Relaxed structures from a DFT study of F on O's site in amorphous In-Zn oxide (In:Zn = 1:2)

They can include metastable forms and reference structures, such as a clean host or a free molecule. Learned potentials proposed many of the starting structures, and made any amorphous part.

A periodic cell (FIn24O83Zn48, charge +1), relaxed in r2SCAN:
156
Lattice="12.4829 0 0 0 12.4829 0 0 0 12.4829" pbc="T T T"
O 12.286 11.896 0.133
In 4.901 7.904 0.328
O 8.045 3.76 0.636
O 2.336 4.535 0.608
In 8.415 8.97 0.584
O 11.613 2.934 0.689
O 8.98 6.789 0.661
O 7.483 11.172 0.78
Zn 5.579 11.418 0.827
O 9.46 0.928 0.901
Zn 11.473 0.987 0.884
O 2.255 1.633 0.928
O 11.297 8.479 0.867
O 2.831 7.777 0.969
O 2.328 10.852 1.036
O 5.051 2.791 1.084
O 5.742 6.003 1.122
Zn 9.691 2.964 1.278
Zn 4.231 4.597 1.397
O 11.372 5.701 1.365
In 0.477 4.428 1.591
O 5.15 9.642 1.709
Zn 3.768 1.682 2.148
Zn 6.741 3.164 2.059
In 0.617 11.393 2.18
Zn 12.282 7.73 2.304
In 8.312 12.216 2.389
O 4.736 12.434 2.434
In 9.583 6.039 2.614
O 8.417 8.96 2.647
O 12.257 0.741 2.73
In 3.558 10.674 2.799
O 1.05 6.393 2.896
Zn 2.796 7.282 2.851
O 9.74 3.895 2.997
O 7.434 1.515 3.078
O 3.749 5.581 3.098
Zn 6.575 9.425 3.114
Zn 5.789 5.982 3.215
O 12.396 9.67 3.183
O 9.987 11.416 3.209
O 0.637 3.713 3.527
Zn 1.176 1.728 3.602
O 6.137 4.136 3.634
O 10.834 7.391 3.73
In 10.228 9.435 3.663
O 3.024 2.367 3.846
O 2.023 11.784 3.756
Zn 5.857 0.553 3.931
O 2.961 8.944 3.906
O 6.926 11.27 3.93
O 5.742 7.827 3.98
Zn 8.736 2.549 4.093
Zn 11.019 0.176 4.164
Zn 11.293 3.545 4.172
O 8.334 6.163 4.271
In 2.66 4.406 4.391
Zn 0.149 5.975 4.536
Zn 1.137 9.225 4.655
O 10.505 1.922 4.855
Zn 7.174 7.355 5.22
Zn 4.386 8.553 5.246
O 11.056 5.021 5.492
O 5.265 1.385 5.561
O 0.43 7.647 5.624
Zn 1.301 12.074 5.572
O 1.039 1.599 5.684
In 6.01 3.654 5.702
O 8.068 3.168 5.751
Zn 10.985 7.518 5.799
O 10.323 9.456 5.84
Zn 7.313 10.961 5.756
O 11.708 12.061 5.893
In 3.161 1.825 6.001
O 1.421 5.068 6.011
O 3.935 3.898 6.074
In 8.892 5.149 6.055
O 7.19 9.074 6.208
O 1.153 10.236 6.33
O 6.703 5.691 6.403
O 3.709 7.175 6.418
O 4.667 10.119 6.56
In 11.52 1.475 6.699
Zn 11.701 10.422 6.9
Zn 5.14 12.347 6.893
O 3.061 12.387 6.926
O 9.605 6.996 7.032
Zn 7.855 1.75 7.148
Zn 12.2 4.817 7.06
In 1.736 6.932 7.091
Zn 8.911 8.823 7.058
O 7.189 12.274 7.16
Zn 5.271 6.505 7.301
In 2.822 10.251 7.526
O 9.673 1.513 7.79
Zn 3.089 4.371 7.764
O 6.51 3.026 7.938
Zn 6.035 9.454 7.868
O 11.973 3.16 7.991
O 9.082 4.63 8.13
O 2.808 2.451 8.165
O 12.223 6.402 8.334
O 2.043 8.469 8.575
O 5.087 0.612 8.789
Zn 10.085 3.205 8.773
F 4.933 4.989 8.762
O 2.384 5.759 8.839
O 5.439 7.769 8.778
O 8.271 9.101 8.832
O 11.692 10.168 8.857
O 12.128 0.545 9.037
Zn 4.998 2.539 9.012
Zn 7.255 4.63 8.972
Zn 3.197 0.444 9.053
In 9.909 6.372 9.081
In 0.971 2.207 9.218
O 2.663 11.06 9.428
In 6.931 12.253 9.404
Zn 10.245 0.741 9.522
O 5.959 10.453 9.543
In 3.58 7.443 9.7
In 0.187 8.326 9.656
Zn 0.603 5.378 9.892
In 9.796 9.939 9.883
O 7.978 6.306 10.047
Zn 7.034 8.037 9.968
O 8.957 11.916 9.989
In 0.664 11.566 10.197
O 10.648 7.986 10.292
Zn 4.348 10.712 10.543
O 1.921 0.81 10.612
O 9.841 2.436 10.57
O 10.904 5.243 10.65
O 0.799 3.595 10.73
O 4.091 2.806 10.782
O 6.689 4.144 10.833
Zn 4.793 4.581 10.916
O 7.036 1.032 11.19
O 0.745 6.86 11.21
O 3.8 8.975 11.219
O 0.632 9.734 11.209
Zn 8.004 2.717 11.391
Zn 11.317 3.502 11.358
O 4.061 6.251 11.357
Zn 5.252 1.612 11.889
Zn 2.33 2.853 11.888
O 6.828 8.118 11.935
O 9.642 10.248 11.949
O 4.503 12.183 11.895
Zn 8.617 12.231 11.971
In 11.033 6.797 12.099
In 7.439 5.725 12.151
Zn 2.257 6.301 12.281
Zn 2.175 9.287 12.331
Zn 2.623 0.046 12.429
Zn 11.539 10.122 12.481

A periodic cell (FIn24O83Zn48, charge +1), relaxed in HSE06:
156
Lattice="12.4829 0 0 0 12.4829 0 0 0 12.4829" pbc="T T T"
In 4.894 7.906 0.301
O 12.252 11.87 0.297
O 8.041 3.762 0.632
O 2.304 4.549 0.622
In 8.395 8.968 0.58
O 11.615 2.938 0.71
O 8.967 6.799 0.678
O 11.372 8.462 0.814
O 7.471 11.192 0.789
Zn 5.558 11.416 0.834
O 9.447 0.93 0.926
O 2.262 1.619 0.885
O 2.843 7.785 0.944
Zn 11.461 0.993 0.957
O 2.318 10.846 1.044
O 5.034 2.783 1.098
O 5.727 6.001 1.093
Zn 9.69 2.981 1.287
Zn 4.213 4.583 1.408
O 11.335 5.681 1.354
In 0.457 4.457 1.613
O 5.141 9.632 1.7
Zn 3.731 1.659 2.142
Zn 6.726 3.157 2.061
In 0.621 11.406 2.216
Zn 12.259 7.772 2.325
In 8.294 12.218 2.397
O 4.71 12.422 2.443
In 9.586 6.048 2.624
O 8.421 9.004 2.63
O 12.262 0.754 2.798
Zn 2.772 7.271 2.812
In 3.548 10.65 2.781
O 1.02 6.412 2.868
O 9.728 3.905 3.005
O 7.44 1.519 3.084
O 3.729 5.574 3.097
Zn 6.568 9.432 3.106
Zn 5.774 5.989 3.185
O 12.358 9.7 3.207
O 9.901 11.443 3.33
O 0.618 3.763 3.549
O 6.135 4.155 3.632
Zn 1.134 1.789 3.658
O 10.807 7.426 3.711
In 10.205 9.462 3.691
O 3.001 2.382 3.849
O 2.035 11.736 3.762
Zn 5.851 0.554 3.919
O 2.945 8.923 3.88
O 6.891 11.273 3.937
O 5.758 7.815 3.966
Zn 8.735 2.558 4.104
Zn 11.002 0.2 4.198
Zn 11.266 3.576 4.197
O 8.369 6.177 4.293
In 2.691 4.41 4.418
Zn 0.199 5.966 4.54
Zn 1.132 9.222 4.652
O 10.511 1.951 4.901
Zn 7.175 7.354 5.218
Zn 4.356 8.472 5.212
O 5.286 1.448 5.534
O 11.057 5.065 5.498
Zn 1.292 12.071 5.549
O 0.435 7.637 5.629
O 1.057 1.579 5.713
In 6.016 3.671 5.689
O 8.068 3.199 5.751
Zn 10.974 7.49 5.771
O 10.328 9.435 5.85
Zn 7.296 10.952 5.754
O 11.712 12.07 5.912
In 3.168 1.824 5.99
O 1.43 5.057 6.009
O 3.942 3.879 6.085
In 8.889 5.165 6.074
O 7.221 9.073 6.215
O 1.167 10.249 6.327
O 6.702 5.695 6.402
O 3.69 7.084 6.383
O 4.655 9.985 6.512
In 11.526 1.465 6.726
Zn 5.202 0.006 6.923
Zn 11.705 10.408 6.876
O 3.173 12.385 6.884
Zn 7.88 1.778 7.146
Zn 12.199 4.818 7.058
In 1.735 6.92 7.096
O 9.617 6.989 7.056
Zn 8.921 8.805 7.082
O 7.193 12.284 7.162
Zn 5.248 6.474 7.306
In 2.865 10.245 7.458
O 9.679 1.519 7.801
Zn 3.071 4.337 7.777
Zn 6.012 9.424 7.843
O 6.548 3.041 7.946
O 11.985 3.156 7.989
O 9.108 4.639 8.139
O 2.771 2.421 8.16
O 12.234 6.394 8.338
O 2.045 8.466 8.558
O 5.123 0.648 8.835
Zn 10.106 3.209 8.777
F 4.915 4.949 8.757
O 2.388 5.757 8.831
O 5.435 7.741 8.781
O 11.695 10.158 8.844
O 8.294 9.096 8.86
Zn 3.223 0.465 9.017
O 12.119 0.542 8.982
Zn 7.29 4.636 8.984
Zn 5.078 2.563 9.067
In 9.928 6.371 9.094
In 0.961 2.188 9.226
O 2.703 11.057 9.337
In 6.949 12.234 9.412
Zn 10.238 0.743 9.526
O 5.95 10.463 9.492
In 3.571 7.451 9.689
In 0.202 8.313 9.659
Zn 0.611 5.375 9.895
In 9.81 9.928 9.899
Zn 7.045 8.019 9.962
In 0.701 11.507 10.001
O 8.967 11.903 10.005
O 8.008 6.302 10.075
O 10.673 7.983 10.284
Zn 4.355 10.712 10.518
O 1.885 0.738 10.559
O 9.854 2.439 10.573
O 0.802 3.577 10.721
O 10.919 5.249 10.663
O 4.091 2.82 10.791
O 6.695 4.156 10.834
Zn 4.801 4.597 10.914
O 7.034 1.031 11.182
O 0.762 6.869 11.193
O 3.793 8.98 11.197
O 0.641 9.786 11.162
O 4.053 6.263 11.336
Zn 8.002 2.713 11.395
Zn 11.327 3.502 11.376
Zn 5.227 1.592 11.891
Zn 2.327 2.881 11.9
O 6.819 8.128 11.935
O 4.485 12.169 11.887
O 9.632 10.218 11.952
Zn 8.609 12.237 11.987
In 11.038 6.796 12.1
In 7.448 5.72 12.164
Zn 2.263 6.307 12.274
Zn 2.173 9.308 12.316
Zn 2.573 0.02 12.391
Zn 11.545 10.132 12.465
